Relaxed structures from a DFT study of a single Cu adatom on Cu(111) under 3% of biaxial compression

They can include metastable forms and reference structures, such as a clean host or a free molecule. Learned potentials proposed many of the starting structures, and made any amorphous part.

A clean slab (Cu64), relaxed in r2SCAN+rVV10 with the first 32 atoms held:
64
Lattice="9.7688 0 0 4.8844 8.46 0 0 0 21.7" pbc="T T F"
Cu 1.221 0.705 2
Cu 3.663 0.705 2
Cu 6.105 0.705 2
Cu 8.548 0.705 2
Cu 2.442 2.82 2
Cu 4.884 2.82 2
Cu 7.327 2.82 2
Cu 9.769 2.82 2
Cu 3.663 4.935 2
Cu 6.106 4.935 2
Cu 8.548 4.935 2
Cu 10.99 4.935 2
Cu 4.884 7.05 2
Cu 7.327 7.05 2
Cu 9.769 7.05 2
Cu 12.211 7.05 2
Cu 2.442 1.41 4.056
Cu 4.884 1.41 4.056
Cu 7.327 1.41 4.056
Cu 9.769 1.41 4.056
Cu 3.663 3.525 4.056
Cu 6.105 3.525 4.056
Cu 8.548 3.525 4.056
Cu 10.99 3.525 4.056
Cu 4.884 5.64 4.056
Cu 7.327 5.64 4.056
Cu 9.769 5.64 4.056
Cu 12.211 5.64 4.056
Cu 6.106 7.755 4.056
Cu 8.548 7.755 4.056
Cu 10.99 7.755 4.056
Cu 13.432 7.755 4.056
Cu 0 0 6.14
Cu 2.442 0 6.14
Cu 4.884 0 6.14
Cu 7.327 0 6.14
Cu 1.221 2.115 6.14
Cu 3.663 2.115 6.14
Cu 6.106 2.115 6.14
Cu 8.548 2.115 6.14
Cu 2.442 4.23 6.14
Cu 4.884 4.23 6.14
Cu 7.327 4.23 6.14
Cu 9.769 4.23 6.14
Cu 3.663 6.345 6.14
Cu 6.106 6.345 6.14
Cu 8.548 6.345 6.14
Cu 10.99 6.345 6.14
Cu 1.221 0.705 8.227
Cu 3.663 0.705 8.227
Cu 6.105 0.705 8.227
Cu 8.548 0.705 8.227
Cu 2.442 2.82 8.227
Cu 4.884 2.82 8.227
Cu 7.327 2.82 8.227
Cu 9.769 2.82 8.227
Cu 3.663 4.935 8.227
Cu 6.106 4.935 8.227
Cu 8.548 4.935 8.227
Cu 10.99 4.935 8.227
Cu 4.884 7.05 8.227
Cu 7.327 7.05 8.227
Cu 9.769 7.05 8.227
Cu 12.211 7.05 8.227

A clean slab (Cu64), relaxed in PBEsol with the first 32 atoms held:
64
Lattice="9.7776 0 0 4.8888 8.4676 0 0 0 21.7195" pbc="T T F"
Cu 1.222 0.706 2.002
Cu 3.667 0.706 2.002
Cu 6.111 0.706 2.002
Cu 8.555 0.706 2.002
Cu 2.444 2.822 2.002
Cu 4.889 2.822 2.002
Cu 7.333 2.822 2.002
Cu 9.778 2.822 2.002
Cu 3.667 4.939 2.002
Cu 6.111 4.939 2.002
Cu 8.555 4.939 2.002
Cu 11 4.939 2.002
Cu 4.889 7.056 2.002
Cu 7.333 7.056 2.002
Cu 9.778 7.056 2.002
Cu 12.222 7.056 2.002
Cu 2.444 1.411 4.059
Cu 4.889 1.411 4.059
Cu 7.333 1.411 4.059
Cu 9.778 1.411 4.059
Cu 3.667 3.528 4.059
Cu 6.111 3.528 4.059
Cu 8.555 3.528 4.059
Cu 11 3.528 4.059
Cu 4.889 5.645 4.059
Cu 7.333 5.645 4.059
Cu 9.778 5.645 4.059
Cu 12.222 5.645 4.059
Cu 6.111 7.762 4.059
Cu 8.555 7.762 4.059
Cu 11 7.762 4.059
Cu 13.444 7.762 4.059
Cu 0 0 6.145
Cu 2.444 0 6.145
Cu 4.889 0 6.145
Cu 7.333 0 6.145
Cu 1.222 2.117 6.145
Cu 3.667 2.117 6.145
Cu 6.111 2.117 6.145
Cu 8.555 2.117 6.145
Cu 2.444 4.234 6.145
Cu 4.889 4.234 6.145
Cu 7.333 4.234 6.145
Cu 9.778 4.234 6.145
Cu 3.667 6.351 6.145
Cu 6.111 6.351 6.145
Cu 8.555 6.351 6.145
Cu 11 6.351 6.145
Cu 1.222 0.706 8.235
Cu 3.667 0.706 8.235
Cu 6.111 0.706 8.235
Cu 8.555 0.706 8.235
Cu 2.444 2.822 8.235
Cu 4.889 2.822 8.235
Cu 7.333 2.822 8.235
Cu 9.778 2.822 8.235
Cu 3.667 4.939 8.235
Cu 6.111 4.939 8.235
Cu 8.555 4.939 8.235
Cu 11 4.939 8.235
Cu 4.889 7.056 8.235
Cu 7.333 7.056 8.235
Cu 9.778 7.056 8.235
Cu 12.222 7.056 8.235

A clean slab (Cu64), relaxed in RPBE with the first 32 atoms held:
64
Lattice="10.0775 0 0 5.0387 8.7273 0 0 0 22.3857" pbc="T T F"
Cu 1.26 0.727 2.063
Cu 3.779 0.727 2.063
Cu 6.298 0.727 2.063
Cu 8.818 0.727 2.063
Cu 2.519 2.909 2.063
Cu 5.039 2.909 2.063
Cu 7.558 2.909 2.063
Cu 10.078 2.909 2.063
Cu 3.779 5.091 2.063
Cu 6.298 5.091 2.063
Cu 8.818 5.091 2.063
Cu 11.337 5.091 2.063
Cu 5.039 7.273 2.063
Cu 7.558 7.273 2.063
Cu 10.078 7.273 2.063
Cu 12.597 7.273 2.063
Cu 2.519 1.455 4.184
Cu 5.039 1.455 4.184
Cu 7.558 1.455 4.184
Cu 10.078 1.455 4.184
Cu 3.779 3.636 4.184
Cu 6.298 3.636 4.184
Cu 8.818 3.636 4.184
Cu 11.337 3.636 4.184
Cu 5.039 5.818 4.184
Cu 7.558 5.818 4.184
Cu 10.078 5.818 4.184
Cu 12.597 5.818 4.184
Cu 6.298 8 4.184
Cu 8.818 8 4.184
Cu 11.337 8 4.184
Cu 13.857 8 4.184
Cu 0 0 6.322
Cu 2.519 0 6.322
Cu 5.039 0 6.322
Cu 7.558 0 6.322
Cu 1.26 2.182 6.322
Cu 3.779 2.182 6.322
Cu 6.298 2.182 6.322
Cu 8.818 2.182 6.322
Cu 2.519 4.364 6.322
Cu 5.039 4.364 6.322
Cu 7.558 4.364 6.322
Cu 10.078 4.364 6.322
Cu 3.779 6.546 6.322
Cu 6.298 6.546 6.322
Cu 8.818 6.546 6.322
Cu 11.337 6.546 6.322
Cu 1.26 0.727 8.468
Cu 3.779 0.727 8.468
Cu 6.298 0.727 8.468
Cu 8.818 0.727 8.468
Cu 2.519 2.909 8.468
Cu 5.039 2.909 8.468
Cu 7.558 2.909 8.468
Cu 10.078 2.909 8.468
Cu 3.779 5.091 8.468
Cu 6.298 5.091 8.468
Cu 8.818 5.091 8.468
Cu 11.337 5.091 8.468
Cu 5.039 7.273 8.468
Cu 7.558 7.273 8.468
Cu 10.078 7.273 8.468
Cu 12.597 7.273 8.468
